Relaxed point defects in BaTiO3 (P4mm)

Each is one defect in a periodic cell, named by the atoms that it adds and removes. Nearby atoms may have rearranged, and its site needn't be the most stable one. Unless it was free, the lattice is the bulk crystal's, which may come from another functional.

Ni in place of one Ti atom (Ba12NiO36Ti11, charge -2, atomic moments summing to 2 μB), loosely relaxed in r2SCAN:
60
Lattice="-3.9724 -7.9447 -4.1127 3.9724 -7.9447 4.1127 -7.9447 3.9724 4.1127" pbc="T T T"
Ti -5.913 -5.954 -2.143
Ni -1.987 -5.96 -2.058
O -1.981 -11.945 -1.998
O -3.953 -9.956 -2.013
O -1.983 -8.034 -2.024
O -5.968 -7.935 -2.002
O -7.975 -5.953 -1.999
O -4.056 -5.953 -2.017
O -5.949 -9.929 0.032
Ba -3.971 -7.949 -0.035
Ba -7.985 -3.958 -0.004
Ba -3.947 -3.976 -0.035
O -2.001 -13.896 0.105
O -1.967 -9.939 0.109
O -9.935 -5.983 0.092
O -1.991 -5.968 0.136
O -5.963 -5.941 0.108
O -5.943 -1.991 0.089
O -1.978 -1.977 0.127
Ti -1.989 -9.93 1.969
Ti -5.97 -5.958 1.966
Ti -1.996 -5.964 1.974
Ti -9.954 -5.927 1.965
Ti -6.01 -1.989 1.96
Ti -2.023 -1.988 2.037
O -5.956 -11.926 2.07
O -2.001 -11.9 2.118
O 1.987 -11.828 2.093
O -7.948 -9.93 2.067
Ti -5.965 -9.932 2.085
O -3.952 -9.924 2.069
O -0.005 -9.909 2.102
O -5.945 -7.926 2.072
O -1.991 -7.948 2.12
O 1.989 -7.914 2.118
O -7.915 -5.977 2.104
O -3.969 -5.966 2.112
O -0.008 -5.963 2.108
O -5.935 -3.972 2.102
O -1.986 -3.988 2.115
O -7.865 -1.991 2.08
O -3.949 -1.994 2.103
O -5.946 -0.002 2.102
O -5.958 -9.93 3.995
Ba -7.935 -11.9 4.114
Ba -7.924 -7.969 4.108
Ba -4.006 -7.964 4.116
Ba 0.015 -7.952 4.1
Ba -7.96 -3.963 4.072
Ba -3.97 -3.962 4.106
Ba -0.005 -3.964 4.101
Ba -7.974 -0.005 4.076
Ba -3.972 -0.012 4.1
O -1.99 -5.974 4.219
O -5.96 -5.935 4.212
O -5.968 -1.986 4.215
Ti -5.952 -5.987 6.091
Ti -1.964 -5.964 6.084
Ti -5.966 -1.981 6.078
O -3.964 -5.939 6.219

Ni in place of one Ti atom (Ba12NiO36Ti11, atomic moments summing to 1.9 μB), loosely relaxed in r2SCAN:
60
Lattice="-3.9724 -7.9447 -4.1127 3.9724 -7.9447 4.1127 -7.9447 3.9724 4.1127" pbc="T T T"
Ti -6.065 -5.953 -2.126
O -3.78 -5.961 -2.052
O -1.975 -11.902 -2.001
O -3.968 -9.943 -2.007
O -1.977 -7.966 -2.036
O -5.907 -7.922 -1.981
O -7.91 -5.977 -2.003
O -1.972 -3.948 -2.028
Ba -3.952 -7.939 -0.018
Ba -3.932 -3.988 -0.034
Ba -0.037 -3.989 -0.032
Ba -7.981 -3.942 -0.001
O -1.974 -13.902 0.137
O -5.95 -9.919 0.099
O -1.96 -9.936 0.112
O -9.929 -5.97 0.094
O -5.934 -5.938 0.092
O -5.953 -1.992 0.115
O -1.978 -1.977 0.147
O -1.982 -5.956 0.18
Ti -9.925 -5.958 1.949
Ti -6.01 -9.952 2.037
Ti -2.021 -9.929 1.96
Ti -5.973 -5.982 1.952
Ti -2.023 -5.971 1.997
Ni -9.917 -1.993 1.98
Ti -5.89 -1.999 1.959
Ti -1.936 -1.997 1.999
O -5.946 -11.945 2.076
O -1.927 -11.944 2.121
O -3.92 -9.952 2.076
O -7.947 -9.928 2.069
O 0.021 -9.915 2.11
O -1.978 -7.951 2.13
O -5.942 -7.911 2.074
O 1.997 -7.937 2.115
O -7.924 -5.965 2.085
O 0.021 -5.951 2.128
O -3.974 -5.936 2.124
O -1.985 -3.957 2.14
O -5.99 -3.936 2.111
O -8.078 -1.983 2.051
O -4.003 -1.965 2.102
O -5.996 -0.016 2.114
O -5.947 -9.931 4.007
Ba -7.93 -11.883 4.114
Ba -7.933 -7.979 4.103
Ba -4.018 -7.98 4.095
Ba 0.004 -7.95 4.083
Ba -7.982 -3.955 4.069
Ba -3.983 -3.956 4.098
Ba -0.016 -3.962 4.099
Ba -3.976 -0.017 4.109
O -1.99 -5.979 4.227
O -5.968 -5.942 4.214
O -5.994 -1.981 4.217
Ti -6.014 -5.977 6.058
Ti -2.076 -5.966 6.078
Ti -6.008 -1.997 6.071
O -3.957 -5.944 6.216

Ni in place of one Ti atom (Ba12NiO36Ti11, charge -4, atomic moments summing to 2 μB), loosely relaxed in r2SCAN:
60
Lattice="-3.9724 -7.9447 -4.1127 3.9724 -7.9447 4.1127 -7.9447 3.9724 4.1127" pbc="T T T"
Ba -3.963 -7.935 -4.095
Ti -5.918 -5.958 -2.108
O -1.991 -11.933 -2.015
O -3.965 -9.951 -2.035
O -1.981 -8.025 -2.038
O -5.978 -7.945 -2.031
O -7.958 -5.951 -2.027
O -4.048 -5.952 -2.015
Ba -3.97 -11.915 0
O -5.952 -9.929 0.019
Ba -3.95 -7.94 -0.029
Ba -7.961 -3.957 0.013
Ba -3.942 -3.976 -0.02
Ba -0.022 -3.983 -0.02
O -5.953 -1.99 0.042
O -1.987 -13.899 0.065
O -1.98 -9.937 0.088
O -9.925 -5.978 0.06
O -5.963 -5.956 0.073
O -1.999 -5.965 0.142
O -1.988 -1.976 0.054
Ti -1.974 -9.932 2.035
Ti -5.944 -5.96 1.995
Ti -1.955 -5.97 2.023
Ti -9.94 -5.933 1.993
Ni -9.924 -1.988 2.032
Ti -5.99 -1.996 2.014
O -5.961 -11.913 2.068
O -2.012 -11.907 2.081
O 1.985 -11.839 2.089
Ti -5.947 -9.931 2.104
O -3.969 -9.925 2.08
O -0.026 -9.908 2.099
O -5.956 -7.946 2.061
O -2.005 -7.938 2.101
O 1.976 -7.92 2.105
O -7.932 -5.985 2.097
O -4.002 -5.964 2.121
O -0.023 -5.959 2.095
O -5.95 -3.98 2.072
O -1.997 -3.972 2.099
O -7.881 -1.987 2.085
O -3.977 -1.992 2.083
Ti -1.995 -1.997 2.081
O -5.955 0.018 2.081
O -5.965 -9.935 4.04
Ba -7.922 -7.952 4.127
Ba -3.992 -7.958 4.138
Ba 0.016 -7.953 4.118
Ba -7.957 -3.963 4.086
Ba -3.97 -3.972 4.115
Ba -3.967 -0.012 4.104
O -1.987 -5.963 4.167
O -5.979 -5.935 4.203
O -5.963 -1.987 4.18
Ti -5.934 -5.987 6.148
Ti -1.959 -5.965 6.123
Ti -5.94 -1.986 6.126
O -3.981 -5.932 6.193
O -3.98 -1.987 6.175

Ni in place of one Ti atom (Ba12NiO36Ti11, charge -3, atomic moments summing to 1.1 μB), loosely relaxed in r2SCAN:
60
Lattice="-3.9724 -7.9447 -4.1127 3.9724 -7.9447 4.1127 -7.9447 3.9724 4.1127" pbc="T T T"
Ti -5.915 -5.955 -2.136
O -1.986 -11.933 -2.006
O -3.947 -9.95 -2.013
O -1.982 -8.023 -2.028
O -5.972 -7.935 -2.007
O -7.968 -5.956 -2.003
O -4.041 -5.959 -2.022
O -5.949 -9.926 0.033
Ba -3.968 -7.946 -0.042
Ba -11.906 -3.958 0.009
Ba -7.972 -3.953 0.009
Ba -3.947 -3.978 -0.039
O -1.999 -13.895 0.095
O -1.967 -9.938 0.096
O -9.928 -5.98 0.082
O -1.981 -5.967 0.133
O -5.959 -5.94 0.095
O -5.939 -1.99 0.08
O -1.98 -1.977 0.117
Ti -1.992 -9.928 1.978
Ti -5.956 -5.964 1.975
Ti -1.993 -5.967 1.981
Ti -9.945 -5.927 1.969
Ti -6.004 -1.991 1.967
O -1.998 -11.912 2.109
O 1.989 -11.838 2.094
Ti -5.951 -9.932 2.102
O -3.955 -9.929 2.07
O 0.008 -9.913 2.102
O -1.993 -7.95 2.113
O -5.961 -7.926 2.068
O 1.985 -7.922 2.111
O -7.939 -5.977 2.109
O -3.977 -5.963 2.116
O 0.003 -5.96 2.11
O -5.952 -3.967 2.094
O -1.992 -3.976 2.11
Ni -9.931 -1.99 2.05
O -7.881 -1.988 2.087
O -3.965 -1.989 2.103
Ti -2.017 -1.993 2.05
O -5.96 -0.001 2.093
O -5.957 -9.931 4.017
Ba -7.922 -7.966 4.115
Ba -4.003 -7.968 4.127
Ba 0.015 -7.951 4.097
Ba -7.956 -3.961 4.073
Ba -3.967 -3.964 4.111
Ba -0.007 -3.965 4.094
Ba -7.969 -0.005 4.081
Ba -3.966 -0.009 4.104
O -1.985 -5.975 4.204
O -5.959 -5.935 4.207
O -5.963 -1.985 4.205
Ti -5.954 -5.991 6.098
Ti -1.963 -5.959 6.086
Ti -5.96 -1.984 6.083
O -3.978 -5.94 6.223
O -1.995 -3.99 6.181
O -3.999 -1.986 6.188

Ni in place of one Ti atom (Ba26NiO78Ti25, charge -1, atomic moments summing to 1 μB), loosely relaxed in r2SCAN:
130
Lattice="11.9171 3.9724 0 0 11.9171 -4.1127 3.9724 0 12.338" pbc="T T T"
Ti 5.934 9.93 -2.158
Ti 9.916 9.926 -2.156
Ti 1.967 9.956 -2.165
Ti 9.911 13.902 -2.16
O 5.94 7.946 -2.006
O 1.972 7.965 -2.014
O 3.96 9.937 -2.007
O 7.93 9.934 -2.005
O 11.903 9.938 -2.01
O 1.97 11.932 -2.044
O 5.938 11.918 -2.002
O 9.915 11.92 -2.003
O 7.92 13.904 -2.012
O 11.901 13.908 -2.009
O 1.974 1.985 -0.121
Ba 3.923 3.938 -0.016
Ba 7.926 3.968 -0.03
Ba 3.948 7.944 -0.034
Ba 7.928 7.941 -0.031
Ba 11.933 7.911 -0.013
Ba 3.938 11.941 -0.043
Ba 7.921 11.924 -0.029
Ba 11.908 11.917 -0.033
O 5.946 1.984 0.109
O 1.971 5.963 0.105
O 5.94 5.953 0.112
O 9.912 5.956 0.103
O 1.973 9.942 0.109
O 5.939 9.93 0.109
O 9.919 9.929 0.11
O 9.921 13.906 0.106
Ti 1.966 5.925 1.949
Ti 9.931 5.955 1.949
Ti 9.915 9.928 1.949
Ti 9.916 13.904 1.949
Ni 1.968 1.984 2.01
Ti 5.912 1.982 1.955
Ti 5.934 5.952 1.951
Ti 1.969 9.928 1.955
Ti 5.936 9.931 1.952
O 3.937 1.985 2.068
O 1.972 3.959 2.07
O 5.94 3.971 2.107
O 9.919 3.971 2.107
O 3.963 5.952 2.103
O 7.948 5.954 2.096
O 11.927 5.957 2.065
O 1.974 7.935 2.1
O 5.945 7.938 2.098
O 9.923 7.942 2.106
O 3.959 9.925 2.101
O 7.933 9.927 2.099
O 11.905 9.925 2.104
O 5.944 11.909 2.101
O 9.922 11.915 2.101
O 11.908 13.899 2.099
Ba 3.938 3.945 4.071
Ba 7.922 3.966 4.081
Ba 11.922 3.993 4.063
Ba 3.953 7.938 4.079
Ba 7.93 7.938 4.075
Ba 11.921 7.92 4.066
Ba 3.972 11.925 4.089
Ba 7.918 11.928 4.081
Ba 11.906 11.91 4.08
O 5.931 1.985 4.234
O 5.941 5.953 4.215
O 9.926 5.955 4.217
O 5.943 9.913 4.208
O 9.92 9.925 4.221
O 13.889 9.916 4.221
O 9.934 13.9 4.211
O 13.891 13.896 4.224
O 1.968 1.985 4.278
Ti 5.934 1.985 6.102
Ti 5.936 5.957 6.061
Ti 9.914 5.955 6.064
Ti 13.882 5.954 6.095
Ti 5.94 9.934 6.056
Ti 9.91 9.929 6.061
Ti 13.884 9.921 6.069
Ti 9.908 13.897 6.058
Ti 13.887 13.903 6.067
O 3.959 1.984 6.231
O 7.939 1.984 6.207
O 5.944 3.975 6.213
O 9.919 3.97 6.214
O 13.889 3.961 6.234
O 3.957 5.954 6.214
O 7.932 5.954 6.208
O 11.892 5.955 6.23
O 5.944 7.935 6.209
O 9.916 7.94 6.217
O 13.886 7.949 6.236
O 3.96 9.925 6.214
O 7.934 9.924 6.21
O 11.905 9.927 6.218
O 5.945 11.885 6.178
O 9.922 11.911 6.215
O 13.89 11.911 6.219
O 11.913 13.899 6.218
Ba 3.972 3.959 8.203
Ba 7.915 3.956 8.194
Ba 11.899 3.967 8.197
Ba 3.96 7.947 8.193
Ba 7.924 7.945 8.19
Ba 11.895 7.944 8.201
Ba 7.897 11.946 8.21
Ba 11.897 11.917 8.197
O 5.949 1.984 8.318
O 5.943 5.973 8.325
O 9.908 5.955 8.338
O 13.87 5.957 8.33
O 5.944 9.927 8.327
O 9.913 9.932 8.339
O 13.888 9.932 8.341
O 13.89 13.903 8.338
Ti 9.909 5.95 10.18
Ti 5.941 5.957 10.171
Ti 13.89 5.955 10.177
O 3.929 1.986 10.293
Ti 5.94 1.985 10.272
O 7.963 1.983 10.291
O 5.944 4.004 10.292
O 9.917 3.97 10.329
O 13.887 3.969 10.33
O 7.93 5.963 10.33
O 11.893 5.958 10.331
O 13.885 7.947 10.332
Ba 3.989 0.03 12.326

N in place of one O atom (Ba12NO35Ti12, charge -1), loosely relaxed in r2SCAN:
60
Lattice="-3.9724 -7.9447 -4.1127 3.9724 -7.9447 4.1127 -7.9447 3.9724 4.1127" pbc="T T T"
Ti -5.948 -5.964 -2.157
O -1.982 -11.923 -2.008
O -3.946 -9.933 -2.01
O -1.98 -7.968 -2.018
O -5.95 -7.931 -2
O -7.944 -5.965 -2.003
O -3.991 -5.957 -2.013
O -1.98 -3.951 -2.01
Ba -3.979 -11.898 -0.006
Ba -0.035 -11.901 -0.031
Ba -3.972 -7.946 -0.016
Ba -0.026 -7.936 -0.029
Ba -7.927 -3.99 -0.036
Ba -3.961 -3.978 -0.021
Ba -0.025 -3.975 -0.025
O -1.991 -13.902 0.107
O -5.947 -9.921 0.074
O -1.976 -9.918 0.111
O -9.929 -5.966 0.098
O -5.944 -5.953 0.11
O -5.945 -1.993 0.108
O -1.989 -1.993 0.139
O -1.983 -5.958 0.165
Ti -9.945 -1.99 1.838
Ti -2.009 -9.929 1.965
Ti -5.963 -5.961 1.96
Ti -1.995 -5.963 1.98
Ti -9.954 -5.947 1.954
Ti -5.989 -1.986 1.961
Ti -2.019 -2 2.025
O -5.954 -11.938 2.09
O -1.975 -11.911 2.112
O -7.953 -9.93 2.075
Ti -5.983 -9.931 2.078
O -3.94 -9.929 2.086
O 0.018 -9.928 2.108
O -1.97 -7.952 2.13
O -5.954 -7.92 2.092
O 1.988 -7.932 2.108
O -7.931 -5.955 2.098
O -3.97 -5.952 2.125
O 0.008 -5.957 2.119
O -5.949 -3.966 2.12
O -1.974 -3.974 2.132
O -7.921 -1.99 2.091
O -3.957 -1.987 2.112
O -5.952 -0.012 2.118
N -5.958 -9.928 4.133
Ba 0.002 -7.957 4.102
Ba 3.94 -7.967 4.085
Ba -3.953 -7.927 4.084
Ba -3.964 -3.96 4.103
Ba -3.966 -0.01 4.096
O -1.972 -5.962 4.229
O -5.963 -5.949 4.224
O -5.972 -1.987 4.215
Ti -5.977 -5.977 6.075
Ti -1.983 -5.957 6.08
Ti -5.981 -1.987 6.071
O -3.967 -5.961 6.217

N in place of one O atom (Ba12NO35Ti12, charge +1, atomic moments summing to 1.4 μB), relaxed in r2SCAN:
60
Lattice="-3.9724 -7.9447 -4.1127 3.9724 -7.9447 4.1127 -7.9447 3.9724 4.1127" pbc="T T T"
Ti -5.992 -5.977 -2.16
O -1.978 -11.961 -1.988
O -3.942 -9.921 -2.004
O -5.943 -7.948 -1.996
N -1.978 -7.943 -1.994
O -7.918 -5.961 -2.013
O -3.932 -5.972 -2.002
O -1.975 -3.925 -1.991
Ba -7.924 -3.973 -0.059
Ba -4.018 -7.946 0.017
Ba -3.99 -3.96 -0.018
O -1.98 -13.914 0.112
O -5.959 -9.934 0.119
O -1.984 -9.919 0.087
O -5.962 -5.954 0.118
O -1.982 -5.967 0.085
O -9.925 -5.948 0.136
O -5.961 -1.98 0.112
O -1.98 -1.975 0.113
Ti -2.01 -9.932 1.944
Ti -1.992 -5.964 1.943
Ti -5.985 -9.947 1.96
Ti -9.942 -6.1 1.975
Ti -5.969 -5.952 1.961
Ti -5.978 -1.992 1.955
Ti -2.007 -1.987 1.951
Ti -9.95 -1.845 1.973
O -5.943 -11.915 2.115
O -1.965 -11.912 2.099
O -7.937 -9.941 2.106
O -3.954 -9.928 2.095
O 0.016 -9.917 2.095
O -5.961 -7.939 2.113
O -1.983 -7.941 2.098
O 1.994 -7.943 2.114
O -3.971 -5.957 2.093
O 0.004 -5.97 2.094
O -7.96 -5.943 2.112
O -5.958 -3.964 2.109
O -1.97 -3.974 2.095
O -7.953 -1.996 2.111
O -3.962 -1.985 2.098
O -5.96 0.003 2.119
Ba -7.951 -7.945 4.088
Ba -3.969 -7.933 4.07
Ba -0.021 -7.945 4.093
Ba -7.919 -3.971 4.12
Ba -3.965 -3.973 4.068
Ba -0.021 -3.987 4.094
Ba -7.948 0.002 4.088
Ba -3.971 -0.011 4.073
O -5.95 -9.939 4.246
O -1.986 -5.958 4.224
O -5.954 -5.945 4.226
O -5.953 -1.993 4.228
Ti -2.022 -5.964 6.066
Ti -5.985 -5.927 6.066
Ti -5.968 -2.02 6.067
O -3.955 -5.947 6.215
Ba -3.992 -3.973 8.184

N in place of one O atom (Ba12NO35Ti12, charge +3), loosely relaxed in r2SCAN:
60
Lattice="-3.9724 -7.9447 -4.1127 3.9724 -7.9447 4.1127 -7.9447 3.9724 4.1127" pbc="T T T"
Ti -6.066 -5.974 -2.209
O -2.152 -4.314 -2.197
O -3.934 -9.906 -2.072
O -5.897 -7.889 -2.059
O -3.817 -5.911 -2.068
Ti -1.672 -6.226 -1.639
Ba -7.908 -4.002 -0.057
O -5.942 -9.918 0
Ba -3.985 -7.969 -0.002
O -9.928 -5.943 0.035
Ba -3.962 -3.99 -0.017
O -1.948 -2.034 0.025
O -1.947 -13.866 0.073
O -5.904 -5.957 0.069
O -5.94 -1.994 0.105
O -2.037 -9.873 0.159
O -1.919 -6.002 0.184
Ti -5.996 -9.927 1.788
Ti -9.963 -5.976 1.862
Ti -5.97 -5.964 1.919
Ti -5.85 -2.017 1.936
Ti -1.951 -2.042 1.901
Ti -2.03 -9.98 1.995
O -7.913 -5.93 2.019
O -3.949 -13.882 2.055
O -5.969 -11.883 2.119
O -1.968 -11.893 2.099
O -7.89 -9.909 2.107
O 0.035 -9.936 2.105
O -5.941 -7.965 2.104
O -3.924 -5.967 2.101
Ti -2.017 -6.041 2.135
O 0.068 -5.968 2.125
O -9.862 -4.031 2.077
O -5.907 -3.978 2.092
O -1.946 -3.926 2.082
O -7.858 -2.033 2.095
O -3.931 -1.972 2.061
O -5.936 0.019 2.083
O -4.015 -9.928 2.164
O -1.966 -7.917 2.165
Ba -8.088 -7.746 3.928
Ba -3.961 0.013 4.029
Ba -4.008 -7.963 4.101
Ba 0.008 -7.953 4.092
Ba -3.981 -3.981 4.061
Ba -0.003 -3.971 4.07
Ba -7.9 -0.002 4.118
O -5.942 -5.976 4.239
O -1.997 -5.945 4.187
Ba -7.85 -4.058 4.186
O -5.929 -1.993 4.221
N -6.765 -9.407 5.281
Ti -2.061 -5.983 6.085
Ti -5.995 -5.832 6.089
Ti -5.975 -1.935 6.058
O -5.968 0.026 6.141
O -3.977 -6.037 6.206
O -5.918 -3.994 6.206
Ba -3.975 -3.936 8.18

N in place of one O atom (Ba12NO35Ti12, atomic moments summing to 0.7 μB), relaxed in r2SCAN:
60
Lattice="-3.9724 -7.9447 -4.1127 3.9724 -7.9447 4.1127 -7.9447 3.9724 4.1127" pbc="T T T"
Ti -5.986 -5.973 -2.152
O -1.975 -11.957 -1.996
O -3.932 -9.905 -2.015
O -5.945 -7.947 -1.988
N -1.98 -7.943 -2.006
O -7.923 -5.97 -2.014
O -3.933 -5.989 -2.012
O -1.979 -3.924 -1.996
Ba -7.95 -3.976 -0.052
Ba -3.976 -7.946 0.007
Ba -0.01 -7.944 0.001
Ba -3.971 -3.972 -0.025
O -1.977 -13.914 0.119
O -1.982 -9.96 0.137
O -5.948 -9.927 0.117
O -9.926 -6.004 0.066
O -5.953 -5.951 0.114
O -1.985 -5.923 0.145
O -5.959 -1.993 0.115
O -1.98 -1.976 0.126
Ti -9.944 -5.992 1.93
Ti -9.947 -1.963 1.929
Ti -5.979 -9.935 1.972
Ti -2.001 -9.939 1.965
Ti -5.966 -5.953 1.959
Ti -1.995 -5.955 1.973
Ti -5.972 -1.997 1.958
Ti -2.008 -1.984 1.967
O -5.944 -11.917 2.112
O -1.964 -11.933 2.122
O -7.93 -9.937 2.092
O -3.959 -9.931 2.108
O 0.007 -9.922 2.112
O -5.963 -7.923 2.1
O -1.985 -7.939 2.115
O 1.992 -7.94 2.113
O 0.007 -5.962 2.111
O -7.958 -5.929 2.091
O -3.972 -5.945 2.114
O -5.954 -3.965 2.111
O -1.965 -3.953 2.13
O -7.963 -2.011 2.094
O -3.963 -1.985 2.104
O -5.966 -0.014 2.099
Ba -7.957 -7.943 4.08
Ba -3.976 -7.938 4.081
Ba -0.01 -7.945 4.088
Ba -3.974 -3.969 4.09
Ba -0.004 -3.973 4.092
Ba -7.957 -0.003 4.083
Ba -3.976 -0.009 4.085
O -5.957 -9.883 4.18
O -1.981 -5.956 4.231
O -5.966 -5.948 4.215
O -5.963 -1.99 4.214
Ti -5.983 -5.962 6.061
Ti -2.015 -5.969 6.083
Ti -5.979 -1.992 6.063
O -3.96 -5.95 6.206
Ba -3.979 -3.973 8.177

N in place of one O atom (Ba12NO35Ti12, charge +2, atomic moments summing to 0.7 μB), loosely relaxed in r2SCAN:
60
Lattice="-3.9724 -7.9447 -4.1127 3.9724 -7.9447 4.1127 -7.9447 3.9724 4.1127" pbc="T T T"
Ti -6.199 -5.963 -2.098
O -2.01 -11.904 -1.994
O -3.991 -9.906 -1.988
O -5.969 -7.912 -1.958
N -2.127 -7.779 -1.979
O -3.242 -6.999 -1.998
O -7.987 -5.911 -2.008
O -2.071 -3.934 -2.002
Ba -7.941 -3.95 -0.031
Ba -3.966 -3.931 0.013
Ba -0.003 -3.924 -0.003
O -5.984 -9.928 0.148
O -1.99 -9.929 0.106
O -9.964 -5.915 0.142
O -5.938 -5.939 0.058
O -1.963 -5.898 0.099
O -5.93 -1.963 0.093
O -1.998 -1.952 0.13
O -1.94 -13.912 0.185
Ba -4.065 -8.021 0.175
Ti -5.982 -5.948 1.947
Ti -2 -5.898 1.929
Ti -5.883 -1.982 1.93
Ti -9.687 -1.782 1.901
Ti -6.039 -9.983 1.996
Ti -2.013 -9.912 1.961
Ti -9.972 -6.043 1.981
Ti -1.967 -1.929 1.969
O -1.872 -11.988 2.131
O -5.987 -11.887 2.129
O -3.931 -9.967 2.119
O -7.955 -9.909 2.117
O 0.015 -9.903 2.086
O -5.999 -7.867 2.108
O -1.98 -7.945 2.088
O 1.962 -7.925 2.075
O -8.003 -5.866 2.088
O -3.989 -5.926 2.076
O 0.008 -5.941 2.115
O -1.982 -3.963 2.11
O -5.962 -3.924 2.089
O -3.969 -1.963 2.109
O -7.862 -1.901 2.086
O -5.936 0.053 2.109
Ba -3.944 -7.887 4.008
Ba -7.983 -7.913 4.055
Ba -0.028 -7.925 4.063
Ba -3.986 -3.954 4.055
Ba -0.044 -3.958 4.096
Ba -7.957 -3.937 4.086
Ba -3.999 -0.004 4.116
O -5.916 -9.844 4.191
O -5.984 -5.928 4.192
O -2.006 -5.934 4.225
O -5.967 -1.957 4.232
Ti -6.043 -5.904 6.021
Ti -2.105 -5.99 6.056
Ti -6.011 -1.993 6.053
O -3.999 -5.974 6.183
Ba -4.057 -4.008 8.082

Sc in place of one Ti atom (Ba12O36ScTi11, charge +1), loosely relaxed in r2SCAN:
60
Lattice="-3.9724 -7.9447 -4.1127 3.9724 -7.9447 4.1127 -7.9447 3.9724 4.1127" pbc="T T T"
O -3.723 -5.947 -2.502
Ti -6.104 -5.959 -2.212
O -1.981 -11.925 -2.024
O -3.956 -9.94 -2.029
O -5.894 -7.896 -2.004
O -7.918 -5.937 -2.026
O -1.906 -8.063 -1.925
O -1.9 -3.86 -1.915
Sc -1.789 -5.968 -1.787
Ba -0.086 -11.813 -0.077
O -5.932 -9.923 0.048
Ba -3.956 -7.964 0.004
Ba -7.935 -3.981 -0.011
Ba -3.956 -3.964 -0.001
O -2.035 -13.892 0.064
O -9.918 -5.951 0.073
O -5.875 -5.971 0.073
O -5.903 -1.998 0.097
O -1.998 -1.977 0.122
O -2.029 -9.934 0.177
O -2.026 -5.973 0.201
Ti -6.005 -9.938 1.84
Ti -5.942 -5.959 1.943
Ti -9.941 -5.934 1.935
Ti -2.016 -9.933 2.011
O -7.889 -5.979 2.049
Ti -5.9 -1.988 1.952
Ti -1.984 -1.992 1.954
O -1.935 -11.962 2.137
O -5.946 -11.88 2.139
O 0.006 -9.925 2.101
O -5.941 -8.003 2.134
O 1.988 -7.922 2.093
O -3.967 -5.986 2.147
Ti -1.99 -5.966 2.076
O -0.02 -5.958 2.101
O -5.906 -3.989 2.092
O -1.98 -3.963 2.125
O -7.785 -1.991 2.053
O -3.929 -1.967 2.114
O -5.917 0.032 2.097
O -4.004 -9.949 2.189
O -1.989 -7.959 2.159
Ba 3.894 -8.023 4.042
Ba -3.995 -7.953 4.107
Ba 0.001 -7.949 4.078
Ba -7.908 -4.017 4.14
Ba -3.992 -3.983 4.077
Ba 0.006 -3.962 4.075
Ba -7.906 0.022 4.145
Ba -3.969 0.018 4.074
O -5.957 -5.964 4.219
O -1.986 -5.946 4.209
O -5.96 -1.982 4.209
O -6.633 -9.918 4.602
Ti -6.006 -5.994 6.077
Ti -2.061 -5.964 6.082
Ti -5.958 -1.993 6.067
O -3.927 -5.937 6.188
O -3.96 -1.986 6.154
